Relaxed surfaces of Cs2Bi2WTa2O12 (C2/m)

Miller indices refer to the conventional cell with roughly a = 12.8 Å, b = 7.4 Å, c = 7.2 Å, beta = 98.0°. A slab's termination, or an adsorbate's site, needn't be the most stable one. Unless it was free, the lattice is the bulk crystal's, which may come from another functional.

A (001) slab (4 Bi, 4 Cs, 24 O, 4 Ta and 2 W atoms), relaxed in r2SCAN+rVV10:
38
Lattice="7.3774 0 0 -3.6887 6.4104 0 0 0 29.3765" pbc="T T F"
Bi 0 3.716 8.402
O -1.528 2.829 9.411
O 1.528 2.829 9.411
Cs 3.689 5.715 9.366
O 0 5.467 9.484
O 2.317 0.685 11.103
O 5.061 0.685 11.103
O 3.689 3.213 11.083
Ta 1.882 2.534 11.351
Ta 5.496 2.534 11.351
W 0 5.74 11.426
O -1.338 4.486 11.645
O 1.338 4.486 11.645
O 0 2.094 11.655
Cs 3.689 5.795 12.915
O 2.203 2.441 13.31
O 5.175 2.441 13.31
O 0 6.212 13.258
Bi 3.689 1.546 14.514
Bi 0 3.284 14.862
O 1.486 2.389 16.067
O 5.891 2.389 16.067
O 0 5.028 16.118
Cs 3.689 5.445 16.461
O 2.35 0.344 17.731
O 5.027 0.344 17.731
O 3.689 2.735 17.721
Ta 1.807 2.296 18.025
Ta 5.57 2.296 18.025
W 0 5.5 17.95
O 0 1.616 18.293
O -1.372 4.145 18.273
O 1.372 4.145 18.273
O 0 5.773 19.892
O 2.161 2.001 19.966
O 5.217 2.001 19.966
Cs 3.689 5.525 20.01
Bi 3.689 1.113 20.975

A (112) slab (8 Bi, 8 Cs, 48 O, 8 Ta and 4 W atoms), relaxed in r2SCAN+rVV10 with the first 43 atoms held:
76
Lattice="7.396 0 0 -0.4938 14.6914 0 0 0 31.6971" pbc="T T F"
O 1.944 5.887 12.542
O 6.288 5.896 12.626
Ta 0.438 2.35 12.913
O 1.491 13.496 13.2
O 5.834 13.506 13.284
O 1.842 3.375 13.806
O 6.433 3.445 13.774
O 4.165 4.846 13.907
Bi 4.069 11.381 14.061
Cs 0.478 8.774 14.338
O 4.145 9.285 14.298
Cs 4.078 1.608 14.423
Ta 2.278 5.191 14.381
W 5.976 5.191 14.381
O 0.41 1.097 14.463
Bi -0.007 13.692 14.7
O 0.391 5.536 14.855
O 5.519 6.936 14.987
O 2.714 7.007 14.955
O 5.624 11.567 15.478
O 2.571 11.577 15.561
Ta 4.118 8.031 15.849
O 5.664 4.486 16.136
O 2.612 4.495 16.219
O 2.716 9.126 16.71
O 5.521 9.056 16.742
O 0.449 10.526 16.842
Bi 0.846 2.371 16.997
O 0.923 0.274 17.234
W 2.259 10.871 17.316
Ta 5.957 10.871 17.316
Cs 4.158 14.455 17.274
O 4.09 6.777 17.399
Cs 0.361 7.288 17.359
Bi 4.166 4.681 17.636
O 4.07 11.216 17.79
O 1.803 12.617 17.923
O 6.394 12.687 17.891
O 2.401 2.556 18.414
O 6.744 2.566 18.497
Ta 0.401 13.712 18.784
O 1.948 10.166 19.072
O 6.291 10.176 19.155
O 4.084 12.889 8.034
Cs -0.102 13.319 8.001
Bi 4.252 0.206 8.293
O 1.724 11.308 8.712
Ta 3.351 11.701 9.457
O 4.234 10.156 9.556
O 2.174 14.642 9.604
O 5.703 0.524 9.677
Cs 6.999 10.578 10.594
O 4.909 12.625 10.656
O 0.009 13.854 10.955
O 2.356 12.366 11.087
Cs 4.248 3.197 11.189
Bi 0.417 5.627 11.23
O 0.429 3.606 11.362
Ta 5.554 14.207 11.416
W 1.871 14.14 11.486
O 3.606 14.645 11.923
O 1.814 1.231 12.033
O 6.395 1.35 12.135
O 6.897 0.122 19.694
O 4.629 1.518 19.667
O 1.861 14.672 19.837
Ta 2.82 1.757 20.068
W 6.567 1.898 20.218
O 0.36 12.476 20.324
Bi 0.435 10.43 20.443
Cs 4.281 12.627 20.452
O 0.896 2.177 20.673
O 5.898 3.602 20.899
O 3.221 2.567 21.786
O 5.944 1.231 21.987
Bi 5.032 2.948 22.661

A (113) slab (10 Bi, 10 Cs, 60 O, 10 Ta and 5 W atoms), relaxed in r2SCAN+rVV10 with the first 54 atoms held:
95
Lattice="7.396 0 0 3.1857 20.5825 0 0 0 31.3507" pbc="T T F"
O 4.145 10.644 12.914
Cs 7.874 10.144 13.026
O 6.433 4.789 13.229
O 4.165 6.194 13.16
O 1.985 0.114 13.322
O 1.842 4.724 13.27
O 6.328 0.136 13.403
Ta 2.278 6.603 13.58
W 5.976 6.603 13.58
O 2.571 13.092 13.838
O 5.624 13.071 13.756
O 5.519 8.417 13.931
O 2.714 8.482 13.89
O 7.787 7.012 14
Cs 4.078 3.063 14.133
O 0.41 2.563 14.245
Bi 7.749 18.726 14.476
Ta 4.118 9.624 14.628
Bi 0.487 0.521 14.779
O 7.825 16.685 15.01
Cs 4.158 16.185 15.122
O 2.716 10.831 15.324
O 7.845 12.235 15.255
O 5.664 6.156 15.418
O 5.521 10.765 15.366
O 2.612 6.177 15.499
W 2.259 12.645 15.675
Ta 5.957 12.645 15.675
O 6.251 19.133 15.933
O 9.303 19.112 15.852
O 6.394 14.524 15.985
O 9.199 14.458 16.026
O 4.07 13.054 16.095
Cs 7.757 9.104 16.229
O 4.09 8.604 16.341
Bi 0.846 4.185 16.572
Ta 7.797 15.665 16.723
Bi 4.166 6.563 16.874
O 0.923 2.144 17.105
Cs 4.651 1.644 17.217
O 6.396 16.872 17.42
O 4.128 18.277 17.351
O 1.948 12.197 17.513
O 9.201 16.807 17.461
O 6.291 12.218 17.594
W 5.939 18.686 17.771
Ta 9.637 18.686 17.771
O 2.401 4.571 17.947
O 6.744 4.592 18.028
O 5.482 20.5 18.122
O 10.073 20.565 18.081
O 7.75 19.095 18.191
Cs 4.041 15.145 18.324
O 7.769 14.645 18.436
Cs 3.565 19.728 8.206
Bi 4.25 0.761 8.265
O 7.764 19.318 8.29
O 5.4 17.856 9.2
O 2.665 0.666 9.594
O 5.711 1.255 9.583
Ta 7.033 18.347 9.867
O 7.917 16.831 10.161
Bi 7.825 6.585 10.412
Cs 4.247 4.215 10.75
O 7.837 4.587 10.798
O 8.589 19.422 10.939
O 0.502 0.104 11.054
Cs 3.27 17.356 11.149
O 6.037 19.226 11.405
W 2.369 0.448 11.532
Ta 6.044 0.518 11.454
O 1.947 7.047 11.673
O 6.302 7.054 11.726
O 1.818 2.317 11.786
O 4.098 1.025 11.881
O 6.388 2.453 11.876
Ta 7.843 3.521 12.469
Bi 4.099 12.625 12.496
Ta 0.881 1.073 18.792
Bi 7.821 12.654 18.839
O 4.624 3.698 19.323
O 6.893 2.322 19.533
O 5.617 18.28 19.646
O 2.35 2.198 19.703
Ta 2.812 3.983 19.696
O 9.952 18.3 19.707
W 6.564 4.149 19.822
O 0.891 4.494 20.234
O 5.882 5.909 20.302
O 0.837 0.128 20.525
Cs 4.787 0.368 20.659
Bi 4.097 18.714 20.956
O 3.216 4.97 21.319
O 5.944 3.683 21.663
Bi 5.027 5.463 22.134
